Relaxed crystal structures

AuCr7N16 (Amm2), relaxed in r2SCAN:
{"group": "Amm2", "cell": {"a": 7.351, "b": 5.837, "c": 9.923}, "sites": [["Au", "2a", 0, 0, 0], ["Cr", "2a", 0, 0, 0.4799], ["Cr", "2b", 0.5, 0, 0.1491], ["Cr", "2b", 0.5, 0, 0.6434], ["Cr", "4d", 0, 0.2475, 0.2332], ["Cr", "4e", 0.5, 0.2463, 0.8948], ["N", "4c", 0.1606, 0, 0.3159], ["N", "4c", 0.1639, 0, 0.8006], ["N", "4c", 0.3377, 0, 0.8084], ["N", "4c", 0.3411, 0, 0.3143], ["N", "8f", 0.1667, 0.2255, 0.571], ["N", "8f", 0.3405, 0.2461, 0.5632]]}

Cr7OsN16 (Pm), relaxed in r2SCAN:
{"group": "Pm", "cell": {"a": 5.523, "b": 7.339, "c": 5.526, "beta": 119.29}, "sites": [["Cr", "1a", 0, 0, 0], ["Cr", "1a", 0.0012, 0, 0.5025], ["Cr", "1a", 0.4991, 0, 0.0034], ["Cr", "1a", 0.5008, 0, 0.5032], ["Cr", "1b", 0.3277, 0.5, 0.6619], ["Cr", "1b", 0.3286, 0.5, 0.159], ["Cr", "1b", 0.8417, 0.5, 0.6767], ["Os", "1b", 0.839, 0.5, 0.1705], ["N", "2c", 0.1669, 0.158, 0.8349], ["N", "2c", 0.1673, 0.3393, 0.834], ["N", "2c", 0.1685, 0.1561, 0.3349], ["N", "2c", 0.1775, 0.3377, 0.337], ["N", "2c", 0.6606, 0.3393, 0.8269], ["N", "2c", 0.6626, 0.3406, 0.3425], ["N", "2c", 0.6648, 0.1572, 0.8352], ["N", "2c", 0.6666, 0.158, 0.3379]]}

Cr7IrN16 (Amm2), relaxed in r2SCAN:
{"group": "Amm2", "cell": {"a": 7.319, "b": 5.678, "c": 9.663}, "sites": [["Cr", "2a", 0, 0, 0], ["Cr", "2a", 0, 0, 0.4993], ["Cr", "2b", 0.5, 0, 0.1665], ["Cr", "4d", 0, 0.2481, 0.251], ["Cr", "4e", 0.5, 0.2434, 0.4161], ["Ir", "2b", 0.5, 0, 0.6616], ["N", "4c", 0.1583, 0, 0.3345], ["N", "4c", 0.1594, 0, 0.8343], ["N", "4c", 0.3404, 0, 0.3328], ["N", "4c", 0.3402, 0, 0.8394], ["N", "8f", 0.1576, 0.2492, 0.0841], ["N", "8f", 0.3375, 0.2396, 0.0796]]}

PtCr7N16 (Amm2), relaxed in r2SCAN:
{"group": "Amm2", "cell": {"a": 7.329, "b": 5.751, "c": 9.811}, "sites": [["Pt", "2a", 0, 0, 0], ["Cr", "2a", 0, 0, 0.4943], ["Cr", "2b", 0.5, 0, 0.1629], ["Cr", "2b", 0.5, 0, 0.6601], ["Cr", "4d", 0, 0.2439, 0.2457], ["Cr", "4e", 0.5, 0.2499, 0.4096], ["N", "4c", 0.16, 0, 0.3293], ["N", "4c", 0.162, 0, 0.8182], ["N", "4c", 0.3392, 0, 0.8259], ["N", "4c", 0.3416, 0, 0.3277], ["N", "8f", 0.1642, 0.2346, 0.5832], ["N", "8f", 0.3409, 0.2488, 0.577]]}

AgCr7N16 (Amm2), relaxed in r2SCAN:
{"group": "Amm2", "cell": {"a": 7.357, "b": 5.794, "c": 9.943}, "sites": [["Ag", "2a", 0, 0, 0], ["Cr", "2a", 0, 0, 0.4959], ["Cr", "2b", 0.5, 0, 0.1651], ["Cr", "2b", 0.5, 0, 0.6599], ["Cr", "4d", 0, 0.2474, 0.2463], ["Cr", "4e", 0.5, 0.2458, 0.9104], ["N", "4c", 0.1601, 0, 0.3304], ["N", "4c", 0.1646, 0, 0.8134], ["N", "4c", 0.3375, 0, 0.8241], ["N", "4c", 0.3405, 0, 0.3293], ["N", "8f", 0.1667, 0.2272, 0.5867], ["N", "8f", 0.339, 0.2466, 0.5781]]}

CrN2 (P63/mmc), relaxed in r2SCANh:
{"group": "P6_3/mmc", "cell": {"a": 2.699, "c": 7.287}, "sites": [["Cr", "2c", "1/3", "2/3", 0.25], ["N", "4e", 0, 0, 0.0916]]}
